Relaxed crystal structures

Ca2Rh2H5 (P4/mmm), relaxed in r2SCAN:
{"group": "P4/mmm", "cell": {"a": 3.616, "c": 7.122}, "sites": [["Ca", "1a", 0, 0, 0], ["Ca", "1b", 0, 0, 0.5], ["Rh", "2h", 0.5, 0.5, 0.2549], ["H", "1c", 0.5, 0.5, 0], ["H", "4i", 0, 0.5, 0.2583]]}

NaCaPdH6 (F-43m), relaxed in r2SCAN:
{"group": "F-43m", "cell": {"a": 7.162}, "sites": [["Pd", "4a", 0, 0, 0], ["Ca", "4c", 0.25, 0.25, 0.25], ["Na", "4d", 0.75, 0.75, 0.75], ["H", "24f", 0.236, 0, 0]]}

CaMgRhH6 (F-43m), relaxed in r2SCAN:
{"group": "F-43m", "cell": {"a": 7.273}, "sites": [["Rh", "4a", 0, 0, 0], ["Ca", "4c", 0.25, 0.25, 0.25], ["Mg", "4b", 0.5, 0.5, 0.5], ["H", "24f", 0.2321, 0, 0]]}

CaZrTcH6 (F-43m), relaxed in PBEsol:
{"group": "F-43m", "cell": {"a": 6.846}, "sites": [["Tc", "4a", 0, 0, 0], ["Ca", "4c", 0.25, 0.25, 0.25], ["Zr", "4d", 0.75, 0.75, 0.75], ["H", "24f", 0.2576, 0, 0]]}

CaZrMoH6 (F-43m), no spin, relaxed in r2SCAN:
{"group": "F-43m", "cell": {"a": 6.973}, "sites": [["Mo", "4a", 0, 0, 0], ["Ca", "4c", 0.25, 0.25, 0.25], ["Zr", "4d", 0.75, 0.75, 0.75], ["H", "24f", 0.2607, 0, 0]]}

CaScRuH6 (F-43m), relaxed in r2SCAN:
{"group": "F-43m", "cell": {"a": 6.938}, "sites": [["Ru", "4a", 0, 0, 0], ["Ca", "4c", 0.25, 0.25, 0.25], ["Sc", "4d", 0.75, 0.75, 0.75], ["H", "24f", 0.2466, 0, 0]]}

CaHfMnH6 (F-43m), relaxed in r2SCAN:
{"group": "F-43m", "cell": {"a": 6.671}, "sites": [["Mn", "4a", 0, 0, 0], ["Ca", "4c", 0.25, 0.25, 0.25], ["Hf", "4d", 0.75, 0.75, 0.75], ["H", "24f", 0.2467, 0, 0]]}

LiCaPd2H6 (Fm-3m), relaxed in PBEsol:
{"group": "Fm-3m", "cell": {"a": 7.164}, "sites": [["Ca", "4a", 0, 0, 0], ["Li", "4b", 0.5, 0.5, 0.5], ["Pd", "8c", 0.25, 0.25, 0.25], ["H", "24d", 0, 0.25, 0.25]]}

CaLuRuH6 (F-43m), relaxed in r2SCAN:
{"group": "F-43m", "cell": {"a": 7.027}, "sites": [["Ru", "4a", 0, 0, 0], ["Ca", "4c", 0.25, 0.25, 0.25], ["Lu", "4d", 0.75, 0.75, 0.75], ["H", "24f", 0.2459, 0, 0]]}

CaCuH3 (Pm-3m), relaxed in PBEsol:
{"group": "Pm-3m", "cell": {"a": 3.564}, "sites": [["Ca", "1a", 0, 0, 0], ["Cu", "1b", 0.5, 0.5, 0.5], ["H", "3c", 0, 0.5, 0.5]]}

LiCa2PdH6 (Fm-3m), relaxed in r2SCAN:
{"group": "Fm-3m", "cell": {"a": 7.372}, "sites": [["Pd", "4a", 0, 0, 0], ["Li", "4b", 0.5, 0.5, 0.5], ["Ca", "8c", 0.25, 0.25, 0.25], ["H", "24e", 0.2481, 0, 0]]}

CaMgPd2H6 (Fm-3m), relaxed in PBEsol:
{"group": "Fm-3m", "cell": {"a": 7.23}, "sites": [["Ca", "4a", 0, 0, 0], ["Mg", "4b", 0.5, 0.5, 0.5], ["Pd", "8c", 0.25, 0.25, 0.25], ["H", "24d", 0, 0.25, 0.25]]}

CaMgPd2H6 (R32), relaxed in PBEsol:
{"group": "R32", "cell": {"a": 5.077, "c": 12.64}, "sites": [["Ca", "3a", 0, 0, 0], ["Mg", "3b", 0, 0, 0.5], ["Pd", "6c", 0, 0, 0.248], ["H", "9d", 0.5228, 0, 0], ["H", "9e", 0.4469, 0, 0.5]]}

CaThTcH6 (F-43m), relaxed in r2SCAN:
{"group": "F-43m", "cell": {"a": 7.3}, "sites": [["Tc", "4a", 0, 0, 0], ["Ca", "4c", 0.25, 0.25, 0.25], ["Th", "4d", 0.75, 0.75, 0.75], ["H", "24f", 0.2437, 0, 0]]}
